Relaxed surfaces of NaV2Te4 (C2/m)

Miller indices refer to the conventional cell with roughly a = 16.3 Å, b = 3.5 Å, c = 6.4 Å, beta = 107.8°. A slab's termination, or an adsorbate's site, needn't be the most stable one. Unless it was free, the lattice is the bulk crystal's, which may come from another functional.

A (311) slab (5 Na, 20 Te and 10 V atoms), relaxed in PBEsol:
35
Lattice="7.1883 0 0 0.4073 9.7773 0 0 0 25.3104" pbc="T T F"
Te 5.955 5.019 7.401
Te 2.355 1.381 7.467
Te 2.307 5.318 7.515
Na 6.47 8.151 7.526
Te 5.972 1.646 7.628
V 3.886 3.38 8.051
V 0.757 3.316 8.223
Na 4.313 6.483 9.825
Te 1.097 9.24 9.854
V 2.053 1.675 10.12
Te 4.648 9.676 10.16
V 6.393 1.553 10.436
Te 4.269 3.346 10.517
Te 0.585 3.829 10.686
Te 6.62 7.457 12.248
Te 3.037 7.92 12.537
V 0.856 9.656 12.457
Na 2.831 4.721 12.655
Te 2.625 1.522 12.773
V 5.212 9.563 12.853
Te 6.23 1.985 13.062
Te 5.076 5.613 14.624
Te 1.392 6.096 14.794
V 6.456 7.889 14.875
Te 1.421 9.543 15.15
V 3.609 7.767 15.19
Te 4.564 0.202 15.456
Na 1.348 2.959 15.485
V 4.905 6.126 17.087
V 1.775 6.062 17.26
Te 6.877 7.796 17.682
Na 6.379 1.291 17.784
Te 3.355 4.124 17.795
Te 3.306 8.061 17.843
Te 6.895 4.423 17.909
